Relaxed surfaces of Gd2Sr21O24 (P2/m)

Miller indices refer to the conventional cell with roughly a = 10.3 Å, b = 10.3 Å, c = 8.1 Å, beta = 108.4°. A slab's termination, or an adsorbate's site, needn't be the most stable one. Unless it was free, the lattice is the bulk crystal's, which may come from another functional.

A (001) slab (4 Gd, 48 O and 42 Sr atoms, net moment 28 μB), relaxed in r2SCAN:
94
Lattice="10.275 0 0 0 10.2752 0 0 0 28.6496" pbc="T T F"
O 0 2.552 7.707
Sr 2.554 7.69 7.95
Sr 7.721 7.69 7.95
Sr 0 0.07 7.988
Sr 2.481 2.55 7.989
Sr 7.794 2.55 7.989
Sr 0 5.038 7.967
O 2.577 5.122 8.003
Sr 5.137 5.101 7.953
O 7.698 5.122 8.003
O 2.574 10.255 8.015
Sr 5.137 10.273 7.961
O 7.701 10.255 8.015
O 0 7.701 8.15
O 5.137 7.688 8.058
O 5.137 2.55 8.172
O 0 5.421 10.419
Sr 2.498 0.049 10.494
Sr 7.777 0.049 10.494
O 5.137 0.089 10.47
O 2.867 2.548 10.463
Gd 5.137 2.549 10.478
O 7.408 2.548 10.463
Sr 2.503 5.049 10.482
O 5.137 5.007 10.467
Sr 7.772 5.049 10.482
Gd 0 7.689 10.463
O 2.46 7.686 10.451
Sr 5.137 7.682 10.497
O 7.815 7.686 10.451
O 0 9.963 10.468
O 5.137 2.544 12.924
O 0 7.699 12.885
Sr 0 0.04 13.007
Sr 2.487 2.548 13.006
Sr 7.788 2.548 13.006
Sr 0 5.02 12.954
O 2.59 5.107 13.042
O 7.684 5.107 13.042
Sr 2.541 7.668 13.043
O 5.137 7.675 13.02
Sr 7.734 7.668 13.043
Sr 5.137 10.263 13.048
Sr 5.137 5.094 13.058
O 2.563 10.248 13.061
O 7.712 10.248 13.061
O 0 2.505 13.268
O 0 5.148 15.382
O 2.59 2.547 15.607
O 7.684 2.547 15.607
Sr 5.137 2.559 15.592
Sr 2.487 5.105 15.644
Sr 7.788 5.105 15.644
Sr 0 7.614 15.643
O 2.563 7.681 15.589
Sr 5.137 7.665 15.602
O 7.712 7.681 15.589
Sr 2.541 10.261 15.607
O 5.137 10.253 15.629
Sr 7.734 10.261 15.607
Sr 0 2.634 15.696
O 5.137 5.11 15.725
O 0 10.23 15.765
O 0 2.232 18.231
Sr 2.503 2.604 18.168
O 5.137 2.647 18.182
Sr 7.772 2.604 18.168
O 2.867 5.105 18.187
Gd 5.137 5.104 18.171
O 7.408 5.105 18.187
Sr 2.498 7.604 18.156
O 5.137 7.564 18.18
Sr 7.777 7.604 18.156
O 0 7.965 18.181
Gd 0 10.24 18.186
O 2.46 10.242 18.198
Sr 5.137 10.246 18.153
O 7.815 10.242 18.198
O 5.137 5.104 20.478
O 0 10.227 20.5
O 2.577 2.531 20.647
O 7.698 2.531 20.647
O 2.574 7.673 20.635
O 7.701 7.673 20.635
O 5.137 10.24 20.592
Sr 0 2.616 20.683
Sr 5.137 2.552 20.697
Sr 2.481 5.104 20.66
Sr 7.794 5.104 20.66
Sr 0 7.583 20.662
Sr 5.137 7.655 20.689
Sr 2.554 10.238 20.7
Sr 7.721 10.238 20.7
O 0 5.102 20.943

A (010) slab (2 Gd, 24 O and 21 Sr atoms, net moment 14 μB), relaxed in r2SCAN with the first 24 atoms held:
47
Lattice="8.0964 0 0 -3.2377 9.7518 0 0 0 23.214" pbc="T T F"
Gd 0 0 10.377
O 2.296 0.769 10.377
Sr 4.856 1.606 10.377
O -0.774 2.33 10.377
Sr 1.626 3.241 10.377
O 4.089 4.07 10.377
Sr -1.619 4.876 10.377
O 0.769 5.682 10.377
Sr 3.233 6.511 10.377
O -2.464 7.421 10.377
Sr 0.003 8.146 10.377
O 2.562 8.983 10.377
O 0 0 12.632
O 4.874 1.621 12.922
O 1.626 3.254 12.946
O 3.232 6.498 12.946
O -0.016 8.131 12.922
Sr 2.395 0.798 13.026
Sr -0.778 2.375 13.011
Sr 4.055 4.049 12.969
Sr 0.804 5.702 12.969
Sr 5.637 7.376 13.011
Sr 2.464 8.954 13.026
O -1.619 4.876 13.053
Sr 2.431 0.819 7.823
Sr 7.282 2.447 7.842
Sr 4.046 4.065 7.837
Sr 0.813 5.687 7.837
Sr -2.423 7.305 7.842
Sr 2.428 8.933 7.823
O 4.852 1.614 7.863
O 1.614 3.242 7.857
O -1.619 4.876 7.901
O 3.245 6.51 7.857
O 0.006 8.137 7.863
O 0 0 8.007
O 2.697 0.959 15.383
O -0.865 2.775 15.365
O 4.225 4.145 15.42
Gd -1.619 4.876 15.363
O 0.634 5.607 15.42
O 5.724 6.977 15.365
O 2.162 8.793 15.383
Sr 5.029 1.52 15.578
Sr 1.6 3.137 15.567
Sr 3.258 6.615 15.567
Sr -0.17 8.232 15.578
